Relaxed crystal structures

Mg2BeN2 (Ibam), relaxed in r2SCAN:
{"group": "Ibam", "cell": {"a": 4.879, "b": 8.435, "c": 4.442}, "sites": [["Be", "4a", 0, 0, 0.25], ["Mg", "8j", 0.1572, 0.353, 0], ["N", "8j", 0.2166, 0.1072, 0]]}

Mg2C3 (C2/m), relaxed in r2SCAN:
{"group": "C2/m", "cell": {"a": 4.773, "b": 4.678, "c": 6.006, "beta": 126.05}, "sites": [["Mg", "4i", 0.6099, 0, 0.3016], ["C", "2a", 0, 0, 0], ["C", "4i", 0.0428, 0, 0.2386]]}

NaMg4BN4 (R-3m), relaxed in r2SCAN:
{"group": "R-3m", "cell": {"a": 3.538, "c": 35.451}, "sites": [["Na", "3a", 0, 0, 0], ["B", "3b", 0, 0, 0.5], ["Mg", "6c", 0, 0, 0.3897], ["Mg", "6c", 0, 0, 0.2221], ["N", "6c", 0, 0, 0.2803], ["N", "6c", 0, 0, 0.4622]]}

CaMg5N4 (R3m), relaxed in r2SCAN:
{"group": "R3m", "cell": {"a": 3.496, "c": 36.638}, "sites": [["Ca", "3a", 0, 0, 0], ["Mg", "3a", 0, 0, 0.7275], ["Mg", "3a", 0, 0, 0.4429], ["Mg", "3a", 0, 0, 0.162], ["Mg", "3a", 0, 0, 0.5568], ["Mg", "3a", 0, 0, 0.2742], ["N", "3a", 0, 0, 0.384], ["N", "3a", 0, 0, 0.7963], ["N", "3a", 0, 0, 0.2165], ["N", "3a", 0, 0, 0.6279]]}

Mg5BeN4 (Pm), relaxed in r2SCAN:
{"group": "Pm", "cell": {"a": 5.707, "b": 3.242, "c": 6.458, "beta": 107.07}, "sites": [["N", "1a", 0.032, 0, 0], ["Be", "1a", 0.325, 0, 0.0117], ["N", "1b", 0.469, 0.5, 0.0122], ["Mg", "1b", 0.8355, 0.5, 0.0251], ["Mg", "1a", 0.1325, 0, 0.3419], ["Mg", "1b", 0.6005, 0.5, 0.3497], ["N", "1a", 0.5059, 0, 0.5206], ["N", "1b", -0.0065, 0.5, 0.4782], ["Mg", "1a", 0.8982, 0, 0.6606], ["Mg", "1b", 0.3797, 0.5, 0.6765]]}

CaMg5N4 (P-3m1), relaxed in r2SCAN:
{"group": "P-3m1", "cell": {"a": 3.475, "c": 11.7}, "sites": [["Ca", "1a", 0, 0, 0], ["Mg", "1b", 0, 0, 0.5], ["Mg", "2d", "1/3", "2/3", 0.1874], ["Mg", "2d", "1/3", "2/3", 0.6639], ["N", "2d", "1/3", "2/3", 0.8608], ["N", "2d", "1/3", "2/3", 0.3824]]}
